Relaxed surfaces of MoN9 (Pm-3m)

Miller indices refer to the conventional cell with roughly a = 6.5 Å. A slab's termination, or an adsorbate's site, needn't be the most stable one. Unless it was free, the lattice is the bulk crystal's, which may come from another functional.

A (100) slab (4 Mo and 36 N atoms), relaxed in r2SCAN with the first 6 atoms held:
40
Lattice="9.0873 0 0 0 9.0873 0 0 0 26.2668" pbc="T T F"
N 0 0 12.551
N 4.544 4.544 12.551
N 0 0 13.716
N 4.544 4.544 13.716
N 0 0 14.88
N 4.544 4.544 14.88
N 0 0 7.34
N 4.544 4.544 7.339
N 0 0 8.449
N 4.544 4.544 8.448
Mo 0 0 10.537
N 1.446 1.446 10.479
N 7.641 1.446 10.479
N 2.272 2.272 10.492
N 6.815 2.272 10.492
N 3.097 3.097 10.479
N 5.99 3.097 10.479
Mo 4.544 4.544 10.536
N 3.097 5.99 10.479
N 5.99 5.99 10.479
N 2.272 6.815 10.492
N 6.815 6.815 10.492
N 1.446 7.641 10.479
N 7.641 7.641 10.479
N 1.45 1.45 17.21
N 7.637 1.45 17.21
N 2.272 2.272 17.243
N 6.816 2.272 17.243
N 3.093 3.093 17.194
N 5.994 3.093 17.194
N 3.093 5.994 17.194
N 5.994 5.994 17.194
N 2.272 6.816 17.243
N 6.816 6.816 17.243
N 1.45 7.637 17.21
N 7.637 7.637 17.21
Mo 4.544 4.544 17.543
Mo 0 0 17.559
N 0 0 19.187
N 4.544 4.544 19.172

A (310) slab (12 Mo and 108 N atoms, net moment 0.1 μB), relaxed in r2SCAN with the first 46 atoms held:
120
Lattice="12.8514 0 0 0 20.3198 0 0 0 26.4036" pbc="T T F"
N 0 6.007 10.986
N 6.426 6.007 10.986
N 0 7.112 11.354
N 6.426 7.112 11.354
N 0 17.272 11.354
N 6.426 17.272 11.354
N 0 8.217 11.722
N 6.426 8.217 11.722
N 0 3.416 12.281
N 6.426 3.416 12.281
Mo 0 10.16 12.37
N 2.048 10.16 12.37
N 3.213 10.16 12.37
N 4.377 10.16 12.37
Mo 6.426 10.16 12.37
N 8.474 10.16 12.37
N 9.639 10.16 12.37
N 10.803 10.16 12.37
N 0 16.904 12.459
N 6.426 16.904 12.459
N 0 12.103 13.018
N 6.426 12.103 13.018
N 0 3.048 13.386
N 6.426 3.048 13.386
N 0 13.208 13.386
N 6.426 13.208 13.386
N 0 14.313 13.754
N 6.426 14.313 13.754
N 0 9.512 14.313
N 6.426 9.512 14.313
Mo 0 16.256 14.402
N 2.048 16.256 14.402
N 3.213 16.256 14.402
N 4.377 16.256 14.402
Mo 6.426 16.256 14.402
N 8.474 16.256 14.402
N 9.639 16.256 14.402
N 10.803 16.256 14.402
N 0 2.68 14.491
N 6.426 2.68 14.491
N 0 18.199 15.05
N 6.426 18.199 15.05
N 0 9.144 15.418
N 6.426 9.144 15.418
N 0 19.304 15.418
N 6.426 19.304 15.418
N 0 15.433 7.092
N 6.426 15.416 7.117
N 0 5.117 7.348
N 6.426 5.114 7.348
N 0 16.415 7.609
N 6.426 16.403 7.622
N 2.04 18.343 8.244
N 4.388 18.339 8.235
N 8.463 18.339 8.235
N 10.811 18.343 8.244
N 3.214 18.335 8.274
N 9.638 18.335 8.274
N 0 4.764 8.398
N 6.426 4.761 8.398
Mo 0 18.31 8.446
Mo 6.426 18.315 8.445
N 0 20.284 8.875
N 6.426 20.288 8.857
N 0 1.057 9.295
N 6.426 1.058 9.289
N 0 2.159 9.666
N 6.426 2.157 9.667
N 0 13.091 9.651
N 6.426 13.093 9.653
N 0 12.021 10.065
N 6.426 12.023 10.066
N 0 17.587 10.225
N 6.426 17.6 10.229
N 2.046 4.096 10.315
N 3.213 4.095 10.326
N 4.379 4.095 10.314
N 8.472 4.095 10.314
N 9.639 4.095 10.326
N 10.805 4.096 10.315
Mo 0 4.088 10.384
Mo 6.426 4.086 10.383
N 0 10.88 10.441
N 6.426 10.881 10.441
N 0 0.109 15.711
N 6.426 0.109 15.711
N 0 15.664 16.313
N 6.426 15.666 16.313
N 0 8.877 16.557
N 6.426 8.877 16.557
N 2.051 1.875 16.758
N 3.213 1.853 16.794
N 4.375 1.876 16.759
N 8.477 1.876 16.759
N 9.639 1.853 16.794
N 10.8 1.875 16.758
Mo 0 1.66 17.081
Mo 6.426 1.661 17.08
N 0 16.199 17.392
N 6.426 16.203 17.392
N 2.049 7.27 17.775
N 3.213 7.297 17.811
N 4.376 7.272 17.777
N 8.475 7.272 17.777
N 9.639 7.297 17.811
N 10.802 7.27 17.775
N 0 3.583 17.883
N 6.426 3.584 17.882
Mo 0 7.572 18.153
Mo 6.426 7.573 18.153
N 0 4.615 18.402
N 6.426 4.616 18.401
N 0 16.646 18.443
N 6.426 16.652 18.442
N 0 0.798 18.461
N 6.426 0.799 18.461
N 0 5.648 18.967
N 6.426 5.648 18.967
N 0 8.546 19.452
N 6.426 8.547 19.452

A (210) slab (8 Mo and 72 N atoms, net moment 2 μB), relaxed in r2SCAN with the first 34 atoms held:
80
Lattice="12.8514 0 0 -6.4257 14.3683 0 0 0 26.0746" pbc="T T F"
N 0 7.705 10.954
N 6.426 7.705 10.954
N 0 12.536 11.08
N 6.426 12.536 11.08
Mo 0 0 11.996
N 2.048 0 11.996
N 3.213 0 11.996
N 4.377 0 11.996
Mo 6.426 0 11.996
N 8.474 0 11.996
N 9.639 0 11.996
N 10.803 0 11.996
N 0 7.184 11.996
N 6.426 7.184 11.996
N 0 1.832 12.912
N 6.426 1.832 12.912
N 0 6.663 13.037
N 6.426 6.663 13.037
N 0 2.874 13.433
N 6.426 2.874 13.433
N 0 13.452 13.828
N 6.426 13.452 13.828
N 0 3.915 13.953
N 6.426 3.915 13.953
N -2.048 5.747 14.869
Mo 0 5.747 14.869
N 2.048 5.747 14.869
N 3.213 5.747 14.869
N 4.377 5.747 14.869
Mo 6.426 5.747 14.869
N 8.474 5.747 14.869
N 9.639 5.747 14.869
N 0 12.931 14.869
N 6.426 12.931 14.869
N 6.426 9.305 7.18
N 0 5.85 7.629
N 6.426 5.732 7.728
N 6.426 6.754 8.13
N 0 6.776 8.232
Mo 6.426 8.842 8.755
N -3.191 8.689 9.008
N -2.02 8.673 8.979
N 2.02 8.673 8.979
N 3.191 8.689 9.008
N 4.351 8.699 9.021
N 8.5 8.699 9.021
Mo 0 8.617 9.266
N 0 3.259 9.706
N 6.426 3.266 9.723
N 6.426 10.661 9.704
N 0 2.14 9.961
N 6.426 2.146 9.971
N 0 10.49 9.965
N 0 0.957 10.171
N 6.426 0.963 10.178
N 6.426 11.605 10.386
N 0 11.511 10.539
N 0 7.503 15.938
N 6.426 7.47 15.98
N 0 12.543 15.974
N 6.426 12.546 15.976
N 6.426 4.749 16.723
N 0 4.807 16.662
N 0 8.219 16.853
N 6.426 8.211 16.874
N -4.376 10.801 16.975
N -3.213 10.823 17.01
N -2.049 10.802 16.971
N 2.049 10.802 16.971
N 3.213 10.823 17.01
N 4.376 10.801 16.975
Mo 0 11.05 17.387
Mo 6.426 11.055 17.388
N 6.426 4.22 17.692
N 0 5.199 17.801
N 0 8.969 17.759
N 6.426 8.97 17.774
N 0 11.8 18.829
N 6.426 11.807 18.828
N 0 5.502 18.904
